Relaxed structures from a DFT study of the aqueous cleavage of the Zn-O bond of Zn(OH)(H2O)2-OGa(OH)2(H2O) (a cluster model of an oxide of In, Ga, Zn or Sn, such as IGZO or ITO) by F⁻; 3 further explicit waters

They can include metastable forms and fragments. Learned potentials proposed many of the starting structures.

The reactants' complex (1 F, 1 Ga, 15 H, 10 O and 1 Zn atoms, charge -1, singlet), relaxed in B3LYP-D4 in a continuum of water:
28
pbc="F F F"
O -0.137 -2.365 0.168
Ga 1.146 -1.276 1.002
O 1.841 -2.025 2.543
O 2.516 -0.951 -0.205
O 0.171 0.293 1.362
Zn -1.722 0.64 0.834
O -2.672 1.854 1.946
O -2.435 -1.303 0.763
O -1.66 1.003 -1.162
F 0.337 2.467 -1.68
O 1.495 2.53 0.616
O 1.628 0.277 -2.474
O -0.672 -1.251 -2.298
H 0.049 -3.312 0.248
H 1.179 -2.05 3.25
H 3.276 -0.523 0.216
H -0.896 1.636 -1.375
H -3.462 2.183 1.493
H -1.622 -1.869 0.571
H -2.795 -1.615 1.608
H 0.703 1.109 1.169
H -1.406 0.157 -1.622
H 1.199 3.32 1.092
H 1.053 2.58 -0.283
H 2.001 -0.111 -1.642
H 1.196 1.122 -2.194
H -0.485 -1.749 -1.466
H 0.175 -0.772 -2.479

The products' complex (1 F, 1 Ga, 15 H, 10 O and 1 Zn atoms, charge -1, singlet), relaxed in B3LYP-D4 in a continuum of water:
28
pbc="F F F"
O -1.558 1.03 0.987
Ga 0.153 1.791 0.887
O -0.014 3.594 1.279
O 0.768 1.511 -0.864
O 1.248 0.828 2.046
Zn -0.492 -2.064 -1.031
O -0.688 -0.323 -2.058
O -1.305 -1.61 0.813
O 1.356 -2.46 -0.612
F -1.609 -3.344 -1.892
O 2.89 -0.275 -1.057
O 1.115 -1.892 2.032
O -3.013 0.808 -1.267
H -2.033 1.291 1.791
H 0.85 4.022 1.367
H -0.09 0.38 -1.656
H 0.787 2.331 -1.379
H -1.599 0.05 -1.919
H -0.552 -1.781 1.437
H -1.464 -0.623 0.893
H 1.651 -3.314 -0.959
H 2.165 1.137 2.002
H 2.374 -1.113 -0.923
H 2.204 0.426 -0.993
H 1.36 -2.167 1.109
H 1.231 -0.906 2.039
H -2.551 0.997 -0.407
H -3.185 1.676 -1.663

An intermediate (1 F, 1 Ga, 15 H, 10 O and 1 Zn atoms, charge -1, singlet), relaxed in B3LYP-D4 in a continuum of water:
28
pbc="F F F"
O -2.541 -0.222 0.628
Ga -1.244 -1.561 0.579
O -1.876 -3.115 1.339
O -0.433 -1.788 -1.089
O 0.084 -0.664 1.586
Zn 0.603 1.236 1.064
O -0.243 0.529 -2.533
O -0.911 1.71 -0.241
O 2.302 1.185 0.17
F 0.154 2.292 2.607
O 2.341 -1.484 -0.632
O -2.381 1.358 2.962
O 2.335 1.505 -2.451
H -3.383 -0.46 0.213
H -1.305 -3.869 1.129
H -0.736 -2.581 -1.557
H -1.682 1.139 0.026
H -0.674 1.37 -1.153
H 0.891 -1.199 1.649
H 0.71 0.781 -2.587
H 3.032 1.537 0.698
H 2.389 1.423 -1.451
H 2.385 -0.549 -0.318
H -0.269 -0.357 -2.092
H -1.473 1.728 2.882
H -2.48 0.782 2.173
H 1.387 -1.632 -0.814
H 3.018 0.906 -2.789

A reactant or product on its own (1 F, 5 H, 3 O and 1 Zn atoms, singlet), relaxed in B3LYP-D4 in a continuum of water:
10
pbc="F F F"
O -0.164 -1.107 -1.535
Zn -0.15 -0.438 0.443
O 1.529 -0.971 1.136
O -0.223 1.631 0.082
F -1.917 -0.779 1.025
H 0.667 -0.973 -2.02
H -0.857 -0.719 -2.095
H 1.559 -0.848 2.096
H -0.995 2.079 0.465
H 0.55 2.125 0.403
